Relaxed structures from a DFT study of SiCl4 adsorbed on bare α-Al2O3(0001)

They can include metastable forms and reference structures, such as a clean host or a free molecule. Learned potentials proposed many of the starting structures, and made any amorphous part.

A slab (Al56Cl4O84Si), relaxed in r2SCAN+rVV10 with the first 35 atoms held:
145
Lattice="12.5758 0 0 -6.2879 10.891 0 0 0 28" pbc="T T F"
Al 0.001 0 5
Al 8.085 1.556 5
Al 3.594 3.112 5
Al -0.897 4.668 5
Al 7.187 6.224 5
Al 2.696 7.78 5
Al -1.796 9.335 5
O 11.002 0.59 5.137
O 1.299 1.069 5.137
O 3.871 1.453 5.137
O 6.511 2.146 5.137
O 9.383 2.625 5.137
O -0.621 3.009 5.137
O 2.019 3.702 5.137
O 4.892 4.181 5.137
O 7.464 4.565 5.137
O -2.472 5.258 5.137
O 0.401 5.737 5.137
O 2.972 6.121 5.137
O 5.612 6.814 5.137
O -4.091 7.293 5.137
O -1.519 7.677 5.137
O 1.121 8.369 5.137
O 3.994 8.848 5.137
O 6.565 9.233 5.137
O -3.37 9.925 5.137
O -0.498 10.404 5.137
O 2.074 10.789 5.137
Al 5.391 1.038 6.002
Al 0.899 2.594 6.002
Al 8.984 4.149 6.002
Al 4.492 5.705 6.002
Al 0.001 7.261 6.002
Al -4.49 8.817 6.002
Al 3.594 10.373 6.002
Al 2.695 0.52 6.284
Al 10.782 2.075 6.284
Al 6.288 3.631 6.284
Al 1.797 5.185 6.284
Al -2.694 6.742 6.284
Al 5.391 8.298 6.284
Al 0.899 9.854 6.283
O 4.277 0.062 7.283
O 6.792 0.561 7.282
O 9.593 0.934 7.282
O -0.216 1.617 7.28
O 2.301 2.116 7.28
O 5.102 2.49 7.282
O 7.868 3.174 7.283
O 10.381 3.673 7.278
O 0.612 4.047 7.279
O 3.382 4.733 7.279
O 5.895 5.229 7.282
O 8.695 5.602 7.282
O -1.113 6.284 7.283
O 1.402 6.785 7.282
O 4.205 7.159 7.283
O 6.972 7.84 7.282
O -3.088 8.339 7.283
O -0.287 8.713 7.283
O 2.48 9.397 7.283
O 4.996 9.896 7.283
O -4.777 10.265 7.279
Al 0.006 0.002 8.175
Al 8.085 1.556 8.177
Al 3.59 3.115 8.175
Al -0.898 4.662 8.173
Al 7.187 6.224 8.178
Al 2.696 7.778 8.178
Al -1.796 9.336 8.178
Al 5.388 1.039 8.582
Al 0.899 2.593 8.601
Al 8.983 4.149 8.58
Al 4.493 5.705 8.582
Al 0 7.258 8.579
Al -4.49 8.817 8.582
Al 3.596 10.373 8.579
O 8.376 0.102 9.48
O 11.174 0.476 9.48
O 1.114 0.963 9.464
O 3.882 1.659 9.48
O 6.682 2.031 9.481
O 9.198 2.535 9.482
O -0.622 3.223 9.461
O 2.204 3.595 9.463
O 4.709 4.091 9.481
O 7.477 4.77 9.483
O -2.304 5.143 9.482
O 0.217 5.644 9.48
O 2.986 6.327 9.481
O 5.786 6.7 9.48
O 8.301 7.2 9.481
O -1.505 7.882 9.481
O 1.291 8.252 9.482
O 3.809 8.759 9.483
O 6.58 9.436 9.481
O -3.199 9.811 9.482
O -0.683 10.313 9.48
Al 2.686 0.529 10.476
Al 10.794 2.078 10.472
Al 6.284 3.63 10.478
Al 1.795 5.171 10.477
Al -2.693 6.74 10.476
Al 5.395 8.301 10.477
Al 0.898 9.854 10.477
Al 0.008 0.015 10.757
Al 8.087 1.557 10.758
Al 3.581 3.11 10.756
Al -0.889 4.656 10.752
Al 7.187 6.224 10.761
Al 2.696 7.773 10.76
Al -1.8 9.339 10.76
O 6.967 0.449 11.624
O 9.609 1.139 11.617
O -0.388 1.54 11.612
O 2.458 2.009 11.614
O 5.107 2.698 11.622
O 7.684 3.078 11.626
O -2.013 3.557 11.631
O 0.624 4.232 11.613
O 3.191 4.632 11.63
O 6.068 5.115 11.626
O 8.708 5.81 11.627
O -1.295 6.186 11.617
O 1.577 6.663 11.624
O 4.218 7.364 11.624
O 6.788 7.747 11.625
O -2.915 8.226 11.625
O -0.278 8.922 11.622
O 2.294 9.3 11.622
O 5.177 9.788 11.622
O -4.768 10.481 11.631
O -2.2 10.863 11.625
Al 5.39 1.039 11.74
Al 8.984 4.149 11.73
Al 4.491 5.703 11.744
Al 0.003 7.261 11.717
Al -4.491 8.82 11.742
Al 3.597 10.368 11.715
Al 0.901 2.592 11.966
Cl 1.025 2.531 14.437
Cl -1.214 4.998 14.632
Cl 10.345 1.856 14.682
Si -0.8 3.136 15.245
Cl -0.51 3.074 17.241

A slab (Al56Cl4O84Si), relaxed in r2SCAN+rVV10 with the first 35 atoms held:
145
Lattice="12.5758 0 0 -6.2879 10.891 0 0 0 28" pbc="T T F"
Al 0.001 0 5
Al 8.085 1.556 5
Al 3.594 3.112 5
Al -0.897 4.668 5
Al 7.187 6.224 5
Al 2.696 7.78 5
Al -1.796 9.335 5
O 11.002 0.59 5.137
O 1.299 1.069 5.137
O 3.871 1.453 5.137
O 6.511 2.146 5.137
O 9.383 2.625 5.137
O -0.621 3.009 5.137
O 2.019 3.702 5.137
O 4.892 4.181 5.137
O 7.464 4.565 5.137
O -2.472 5.258 5.137
O 0.401 5.737 5.137
O 2.972 6.121 5.137
O 5.612 6.814 5.137
O -4.091 7.293 5.137
O -1.519 7.677 5.137
O 1.121 8.369 5.137
O 3.994 8.848 5.137
O 6.565 9.233 5.137
O -3.37 9.925 5.137
O -0.498 10.404 5.137
O 2.074 10.789 5.137
Al 5.391 1.038 6.002
Al 0.899 2.594 6.002
Al 8.984 4.149 6.002
Al 4.492 5.705 6.002
Al 0.001 7.261 6.002
Al -4.49 8.817 6.002
Al 3.594 10.373 6.002
Al 2.696 0.519 6.284
Al 10.779 2.074 6.284
Al 6.289 3.63 6.284
Al 1.798 5.187 6.284
Al -2.694 6.742 6.284
Al 5.39 8.3 6.284
Al 0.9 9.854 6.284
O 4.276 0.062 7.283
O 6.788 0.563 7.278
O 9.595 0.935 7.28
O -0.212 1.621 7.279
O 2.301 2.118 7.282
O 5.101 2.491 7.282
O 7.87 3.173 7.283
O 10.386 3.673 7.283
O 0.611 4.047 7.282
O 3.379 4.728 7.282
O 5.894 5.228 7.283
O 8.696 5.602 7.283
O -1.113 6.286 7.282
O 1.404 6.784 7.282
O 4.205 7.153 7.279
O 6.972 7.84 7.284
O -3.089 8.34 7.282
O -0.288 8.713 7.282
O 2.48 9.397 7.279
O 4.997 9.895 7.28
O -4.779 10.269 7.283
Al 12.572 0.003 8.174
Al 8.085 1.552 8.175
Al 3.593 3.112 8.178
Al -0.897 4.669 8.178
Al 7.187 6.223 8.178
Al 2.7 7.782 8.174
Al -1.796 9.335 8.177
Al 5.391 1.038 8.581
Al 0.898 2.593 8.58
Al 8.984 4.146 8.582
Al 4.492 5.705 8.579
Al 0.004 7.263 8.582
Al -4.493 8.818 8.58
Al 3.593 10.373 8.601
O 8.361 0.112 9.461
O 11.187 0.48 9.466
O 1.115 0.981 9.48
O 3.883 1.66 9.48
O 6.679 2.033 9.482
O 9.2 2.532 9.479
O -0.607 3.214 9.483
O 2.19 3.587 9.482
O 4.707 4.091 9.484
O 7.477 4.771 9.481
O -2.3 5.143 9.481
O 0.216 5.645 9.479
O 2.988 6.324 9.482
O 5.783 6.697 9.483
O 8.3 7.203 9.483
O -1.505 7.884 9.48
O 1.295 8.257 9.477
O 3.811 8.743 9.463
O 6.575 9.438 9.481
O -3.199 9.81 9.48
O -0.682 10.314 9.482
Al 2.693 0.519 10.473
Al 10.776 2.061 10.477
Al 6.292 3.627 10.479
Al 1.797 5.191 10.477
Al -2.692 6.742 10.477
Al 5.38 8.308 10.475
Al 0.914 9.859 10.475
Al 8.095 1.545 10.755
Al 3.593 3.111 10.761
Al -0.899 4.665 10.759
Al 7.186 6.225 10.76
Al 2.7 7.795 10.754
Al -1.789 9.337 10.759
Al 6.274 10.889 10.755
O 6.971 0.447 11.631
O 9.61 1.121 11.611
O -0.401 1.52 11.63
O 2.473 2.001 11.626
O 5.114 2.697 11.625
O 7.688 3.073 11.623
O -2.017 3.554 11.624
O 0.622 4.257 11.623
O 3.19 4.634 11.624
O 6.069 5.115 11.627
O 8.707 5.808 11.624
O -1.296 6.191 11.623
O 1.582 6.678 11.621
O 4.214 7.369 11.624
O 6.784 7.752 11.623
O -2.91 8.227 11.623
O -0.269 8.922 11.623
O 2.31 9.319 11.607
O 5.156 9.787 11.631
O -4.77 10.476 11.611
O -2.197 10.86 11.623
Al 5.393 1.037 11.738
Al 0.897 2.595 11.723
Al 8.984 4.147 11.743
Al 4.489 5.706 11.713
Al 0.004 7.262 11.745
Al -4.487 8.817 11.724
Al 3.594 10.373 11.967
Cl 3.47 10.386 14.447
Cl -5.791 10.729 14.629
Cl 5.444 7.705 14.76
Si 5.232 9.632 15.261
Cl 4.978 9.826 17.254

A slab (Al56Cl4O84Si), relaxed in r2SCAN+rVV10 with the first 35 atoms held:
145
Lattice="12.5758 0 0 -6.2879 10.891 0 0 0 28" pbc="T T F"
Al 0.001 0 5
Al 8.085 1.556 5
Al 3.594 3.112 5
Al -0.897 4.668 5
Al 7.187 6.224 5
Al 2.696 7.78 5
Al -1.796 9.335 5
O 11.002 0.59 5.137
O 1.299 1.069 5.137
O 3.871 1.453 5.137
O 6.511 2.146 5.137
O 9.383 2.625 5.137
O -0.621 3.009 5.137
O 2.019 3.702 5.137
O 4.892 4.181 5.137
O 7.464 4.565 5.137
O -2.472 5.258 5.137
O 0.401 5.737 5.137
O 2.972 6.121 5.137
O 5.612 6.814 5.137
O -4.091 7.293 5.137
O -1.519 7.677 5.137
O 1.121 8.369 5.137
O 3.994 8.848 5.137
O 6.565 9.233 5.137
O -3.37 9.925 5.137
O -0.498 10.404 5.137
O 2.074 10.789 5.137
Al 5.391 1.038 6.002
Al 0.899 2.594 6.002
Al 8.984 4.149 6.002
Al 4.492 5.705 6.002
Al 0.001 7.261 6.002
Al -4.49 8.817 6.002
Al 3.594 10.373 6.002
Al 2.696 0.518 6.284
Al 10.78 2.075 6.283
Al 6.289 3.631 6.284
Al 1.797 5.188 6.284
Al -2.693 6.742 6.284
Al 5.39 8.298 6.284
Al 0.898 9.853 6.284
O 4.277 0.062 7.283
O 6.793 0.562 7.283
O 9.594 0.935 7.283
O -0.214 1.617 7.282
O 2.301 2.116 7.283
O 5.103 2.49 7.283
O 7.87 3.174 7.282
O 10.387 3.672 7.282
O 0.612 4.042 7.278
O 3.379 4.729 7.283
O 5.893 5.228 7.282
O 8.695 5.602 7.282
O -1.113 6.286 7.279
O 1.403 6.784 7.28
O 4.203 7.157 7.283
O 6.971 7.841 7.283
O -3.093 8.342 7.278
O -0.286 8.714 7.28
O 2.483 9.4 7.278
O 4.996 9.897 7.282
O -4.779 10.27 7.282
Al 0 0 8.178
Al 8.086 1.557 8.178
Al 3.594 3.111 8.178
Al -0.893 4.67 8.174
Al 7.187 6.224 8.177
Al 2.691 7.783 8.174
Al -1.796 9.331 8.175
Al 5.391 1.034 8.582
Al 0.899 2.593 8.579
Al 8.986 4.151 8.581
Al 4.49 5.706 8.58
Al 0 7.261 8.601
Al -4.49 8.817 8.581
Al 3.593 10.373 8.58
O 8.376 0.102 9.483
O 11.173 0.475 9.481
O 1.114 0.979 9.483
O 3.884 1.66 9.481
O 6.683 2.031 9.481
O 9.198 2.534 9.479
O -0.606 3.212 9.481
O 2.19 3.586 9.483
O 4.707 4.091 9.483
O 7.478 4.772 9.48
O -2.298 5.145 9.477
O 0.218 5.631 9.462
O 2.982 6.326 9.481
O 5.785 6.698 9.479
O 8.301 7.202 9.482
O -1.52 7.891 9.461
O 1.306 8.26 9.466
O 3.81 8.76 9.479
O 6.578 9.44 9.48
O -3.202 9.812 9.482
O -0.681 10.311 9.48
Al 2.699 0.515 10.479
Al 10.78 2.079 10.476
Al 6.291 3.63 10.477
Al 1.787 5.196 10.475
Al -2.679 6.747 10.475
Al 5.388 8.298 10.472
Al 0.895 9.84 10.478
Al 8.084 1.553 10.759
Al 3.593 3.114 10.76
Al -0.894 4.683 10.753
Al 7.194 6.225 10.759
Al 2.681 7.777 10.754
Al -1.786 9.324 10.756
Al -6.288 10.89 10.761
O 6.966 0.442 11.624
O 9.605 1.145 11.623
O -0.403 1.522 11.623
O 2.475 2.003 11.627
O 5.114 2.697 11.624
O 7.687 3.079 11.623
O -2.011 3.567 11.62
O 0.621 4.257 11.623
O 3.191 4.64 11.623
O 6.072 5.115 11.623
O 8.714 5.811 11.623
O -1.283 6.207 11.606
O 1.563 6.675 11.63
O 4.213 7.364 11.609
O 6.786 7.748 11.623
O -2.91 8.226 11.631
O -0.271 8.9 11.612
O 2.294 9.299 11.631
O 5.168 9.78 11.625
O -4.767 10.476 11.625
O -2.193 10.852 11.623
Al 5.391 1.035 11.742
Al 0.896 2.594 11.713
Al 8.986 4.15 11.744
Al 4.495 5.705 11.725
Al -4.488 8.816 11.738
Al 3.592 10.374 11.724
Al 0.002 7.26 11.967
Cl -0.114 7.257 14.449
Cl 3.207 7.521 14.615
Cl 1.796 4.528 14.769
Si 1.632 6.463 15.258
Cl 1.391 6.67 17.251

A slab (Al56Cl4O84Si), relaxed in r2SCAN+rVV10 with the first 35 atoms held:
145
Lattice="12.5758 0 0 -6.2879 10.891 0 0 0 28" pbc="T T F"
Al 0.001 0 5
Al 8.085 1.556 5
Al 3.594 3.112 5
Al -0.897 4.668 5
Al 7.187 6.224 5
Al 2.696 7.78 5
Al -1.796 9.335 5
O 11.002 0.59 5.137
O 1.299 1.069 5.137
O 3.871 1.453 5.137
O 6.511 2.146 5.137
O 9.383 2.625 5.137
O -0.621 3.009 5.137
O 2.019 3.702 5.137
O 4.892 4.181 5.137
O 7.464 4.565 5.137
O -2.472 5.258 5.137
O 0.401 5.737 5.137
O 2.972 6.121 5.137
O 5.612 6.814 5.137
O -4.091 7.293 5.137
O -1.519 7.677 5.137
O 1.121 8.369 5.137
O 3.994 8.848 5.137
O 6.565 9.233 5.137
O -3.37 9.925 5.137
O -0.498 10.404 5.137
O 2.074 10.789 5.137
Al 5.391 1.038 6.002
Al 0.899 2.594 6.002
Al 8.984 4.149 6.002
Al 4.492 5.705 6.002
Al 0.001 7.261 6.002
Al -4.49 8.817 6.002
Al 3.594 10.373 6.002
Al 2.696 0.519 6.284
Al 10.78 2.075 6.283
Al 6.289 3.632 6.284
Al 1.799 5.187 6.284
Al -2.695 6.743 6.284
Al 5.39 8.297 6.284
Al 0.899 9.854 6.283
O 4.277 0.062 7.282
O 6.793 0.56 7.282
O 9.594 0.934 7.282
O -0.214 1.619 7.282
O 2.302 2.118 7.283
O 5.104 2.487 7.279
O 7.871 3.173 7.283
O 10.385 3.673 7.283
O 0.61 4.046 7.283
O 3.378 4.729 7.279
O 5.895 5.227 7.28
O 8.695 5.602 7.282
O -1.114 6.286 7.283
O 1.398 6.786 7.279
O 4.205 7.158 7.279
O 6.975 7.844 7.278
O -3.087 8.341 7.282
O -0.288 8.714 7.282
O 2.48 9.396 7.282
O 4.996 9.897 7.282
O -4.778 10.271 7.283
Al 0.001 0.001 8.177
Al 8.086 1.556 8.178
Al 3.599 3.115 8.175
Al -0.898 4.669 8.178
Al 7.183 6.227 8.175
Al 2.696 7.775 8.174
Al -1.795 9.337 8.178
Al 5.391 1.039 8.58
Al 0.902 2.595 8.58
Al 8.981 4.151 8.582
Al 4.493 5.706 8.601
Al 0.001 7.262 8.579
Al -4.49 8.816 8.582
Al 3.594 10.37 8.581
O 8.375 0.104 9.479
O 11.174 0.475 9.48
O 1.113 0.979 9.48
O 3.886 1.658 9.48
O 6.681 2.032 9.483
O 9.198 2.534 9.481
O -0.606 3.215 9.483
O 2.192 3.591 9.482
O 4.705 4.077 9.467
O 7.475 4.771 9.479
O -2.3 5.143 9.481
O 0.215 5.648 9.484
O 2.972 6.332 9.463
O 5.799 6.708 9.461
O 8.303 7.204 9.482
O -1.504 7.883 9.484
O 1.289 8.255 9.482
O 3.809 8.755 9.476
O 6.579 9.438 9.482
O -3.197 9.812 9.48
O -0.683 10.315 9.482
Al 2.697 0.522 10.473
Al 10.779 2.074 10.477
Al 6.279 3.642 10.478
Al 1.811 5.192 10.476
Al -2.699 6.742 10.479
Al 5.387 8.284 10.474
Al 0.903 9.853 10.477
Al 8.084 1.56 10.759
Al 3.6 3.127 10.755
Al -0.895 4.669 10.76
Al 7.173 6.222 10.756
Al 2.707 7.769 10.753
Al -1.796 9.338 10.761
Al 6.287 10.886 10.759
O 6.97 0.447 11.623
O 9.604 1.14 11.623
O -0.402 1.52 11.623
O 2.476 2.007 11.611
O 5.112 2.701 11.63
O 7.681 3.084 11.624
O -2.017 3.56 11.624
O 0.627 4.254 11.622
O 3.204 4.646 11.631
O 6.048 5.122 11.611
O 8.699 5.81 11.623
O -1.298 6.192 11.627
O 1.581 6.671 11.624
O 4.222 7.345 11.605
O 6.784 7.744 11.631
O -2.915 8.228 11.625
O -0.275 8.925 11.624
O 2.299 9.296 11.62
O 5.168 9.776 11.623
O -4.767 10.477 11.623
O -2.197 10.862 11.626
Al 5.394 1.039 11.724
Al 0.898 2.591 11.724
Al 8.982 4.151 11.743
Al 0.003 7.264 11.713
Al -4.493 8.816 11.738
Al 3.593 10.371 11.745
Al 4.492 5.706 11.967
Cl 4.559 5.823 14.446
Cl 3.225 2.772 14.631
Cl 1.255 5.429 14.763
Si 3.036 4.663 15.263
Cl 3.333 4.79 17.255

A slab (Al56Cl4O84Si), relaxed in r2SCAN+rVV10 with the first 35 atoms held:
145
Lattice="12.5758 0 0 -6.2879 10.891 0 0 0 28" pbc="T T F"
Al 0.001 0 5
Al 8.085 1.556 5
Al 3.594 3.112 5
Al -0.897 4.668 5
Al 7.187 6.224 5
Al 2.696 7.78 5
Al -1.796 9.335 5
O 11.002 0.59 5.137
O 1.299 1.069 5.137
O 3.871 1.453 5.137
O 6.511 2.146 5.137
O 9.383 2.625 5.137
O -0.621 3.009 5.137
O 2.019 3.702 5.137
O 4.892 4.181 5.137
O 7.464 4.565 5.137
O -2.472 5.258 5.137
O 0.401 5.737 5.137
O 2.972 6.121 5.137
O 5.612 6.814 5.137
O -4.091 7.293 5.137
O -1.519 7.677 5.137
O 1.121 8.369 5.137
O 3.994 8.848 5.137
O 6.565 9.233 5.137
O -3.37 9.925 5.137
O -0.498 10.404 5.137
O 2.074 10.789 5.137
Al 5.391 1.038 6.002
Al 0.899 2.594 6.002
Al 8.984 4.149 6.002
Al 4.492 5.705 6.002
Al 0.001 7.261 6.002
Al -4.49 8.817 6.002
Al 3.594 10.373 6.002
Al 2.697 0.518 6.286
Al 10.781 2.074 6.282
Al 6.289 3.625 6.284
Al 1.797 5.184 6.286
Al -2.689 6.744 6.285
Al 5.389 8.301 6.274
Al 0.897 9.856 6.281
O 4.282 0.065 7.274
O 6.79 0.564 7.277
O 9.588 0.94 7.279
O -0.211 1.624 7.274
O 2.304 2.118 7.284
O 5.108 2.491 7.279
O 7.877 3.174 7.284
O 10.389 3.673 7.291
O 0.614 4.046 7.289
O 3.382 4.727 7.285
O 5.894 5.232 7.286
O 8.707 5.603 7.284
O -1.115 6.279 7.291
O 1.393 6.778 7.277
O 4.209 7.152 7.286
O 6.977 7.838 7.271
O -3.092 8.328 7.294
O -0.292 8.707 7.284
O 2.465 9.402 7.261
O 4.992 9.897 7.267
O -4.776 10.268 7.275
Al 7.198 6.23 8.117
Al 2.67 7.781 8.149
Al -0.001 0.006 8.158
Al 8.072 1.556 8.186
Al 3.603 3.103 8.182
Al -0.889 4.665 8.192
Al -1.793 9.344 8.179
Al 5.395 1.028 8.592
Al 0.909 2.59 8.592
Al 9.011 4.127 8.588
Al 4.48 5.692 8.598
Al -0.016 7.257 8.598
Al -4.463 8.822 8.62
Al 3.575 10.411 8.575
O 11.197 0.469 9.447
O 7.474 4.739 9.442
O 3.752 8.757 9.382
O 6.574 9.409 9.429
O -3.163 9.823 9.444
O 8.36 0.111 9.466
O 1.128 0.958 9.467
O 3.892 1.663 9.48
O 6.689 2.028 9.484
O 9.215 2.513 9.496
O -0.602 3.206 9.492
O 2.205 3.592 9.487
O 4.723 4.079 9.473
O -2.312 5.141 9.514
O 0.216 5.641 9.498
O 2.977 6.334 9.467
O 5.835 6.74 9.483
O 8.263 7.197 9.538
O -1.523 7.871 9.498
O 1.286 8.246 9.481
O -0.669 10.302 9.477
Al 5.275 8.361 10.215
Al 2.706 0.496 10.469
Al 10.803 2.026 10.489
Al 6.285 3.598 10.475
Al 1.819 5.181 10.492
Al -2.711 6.785 10.549
Al 0.914 9.849 10.483
Al 7.231 6.1 10.633
Al 2.703 7.767 10.741
Al -6.225 10.837 10.744
Al 8.123 1.523 10.78
Al 3.606 3.121 10.77
Al -0.894 4.659 10.774
Al -1.808 9.32 10.755
O 4.321 7.376 11.508
O 5.203 9.697 11.484
O 6.975 0.441 11.639
O 9.644 1.057 11.637
O -0.373 1.471 11.625
O 2.487 2 11.62
O 5.129 2.695 11.64
O 7.707 3.077 11.618
O -2.004 3.533 11.646
O 0.637 4.235 11.633
O 3.242 4.665 11.626
O 6.083 5.168 11.589
O 8.668 5.813 11.645
O 1.6 6.673 11.645
O -2.969 8.259 11.638
O -0.268 8.911 11.62
O 2.35 9.298 11.6
O -4.728 10.413 11.581
O -2.184 10.854 11.613
O -1.297 6.187 11.654
Al 5.398 1.028 11.803
Al 0.906 2.569 11.779
Al 9.005 4.148 11.782
Al 0.012 7.255 11.785
Al 4.519 5.737 11.979
Al 3.677 10.301 11.98
Al -4.116 9.15 12.599
O 6.989 8.131 13.042
Si 5.94 8.089 14.202
Cl 4.842 6.256 14.28
Cl 4.403 9.554 14.297
Cl -3.351 9.807 14.491
Cl 6.64 8.137 16.089
